Relaxed crystal structures

FeAlN2 (P3m1), relaxed in r2SCAN:
{"group": "P3m1", "cell": {"a": 3.12, "c": 5.153}, "sites": [["Al", "1b", "1/3", "2/3", 0], ["N", "1b", "1/3", "2/3", 0.3717], ["Fe", "1c", "2/3", "1/3", 0.5037], ["N", "1c", "2/3", "1/3", 0.8919]]}

MnAlN2 (P3m1), relaxed in r2SCAN:
{"group": "P3m1", "cell": {"a": 3.116, "c": 5.164}, "sites": [["Al", "1b", "1/3", "2/3", 0], ["N", "1b", "1/3", "2/3", 0.3706], ["Mn", "1c", "2/3", "1/3", 0.5033], ["N", "1c", "2/3", "1/3", 0.8933]]}

AlTcN2 (P-4m2), relaxed in r2SCAN:
{"group": "P-4m2", "cell": {"a": 2.932, "c": 5.13}, "sites": [["Tc", "1a", 0, 0, 0], ["Al", "1c", 0.5, 0.5, 0.5], ["N", "2g", 0, 0.5, 0.2811]]}

AlTcN2 (C2), relaxed in r2SCAN:
{"group": "C2", "cell": {"a": 9.406, "b": 4.691, "c": 4.546, "beta": 116.33}, "sites": [["Al", "4c", 0.1263, 0, 0.371], ["Tc", "4c", 0.1165, 0.5416, 0.916], ["N", "2a", 0, 0.2199, 0], ["N", "2b", 0, 0.7731, 0.5], ["N", "4c", 0.2327, 0.2655, 0.7089]]}

AlAmN2 (Fdd2), relaxed in r2SCAN:
{"group": "Fdd2", "cell": {"a": 7.496, "b": 7.745, "c": 7.47}, "sites": [["Al", "8a", 0, 0, 0], ["Am", "8a", 0, 0, 0.479], ["N", "16b", 0.0359, 0.2838, 0.3847]]}

MnAlN2 (I-42d), relaxed in r2SCANh:
{"group": "I-42d", "cell": {"a": 4.5, "c": 8.669}, "sites": [["Mn", "4a", 0, 0, 0], ["Al", "4b", 0, 0, 0.5], ["N", "8d", 0.2666, 0.25, 0.125]]}
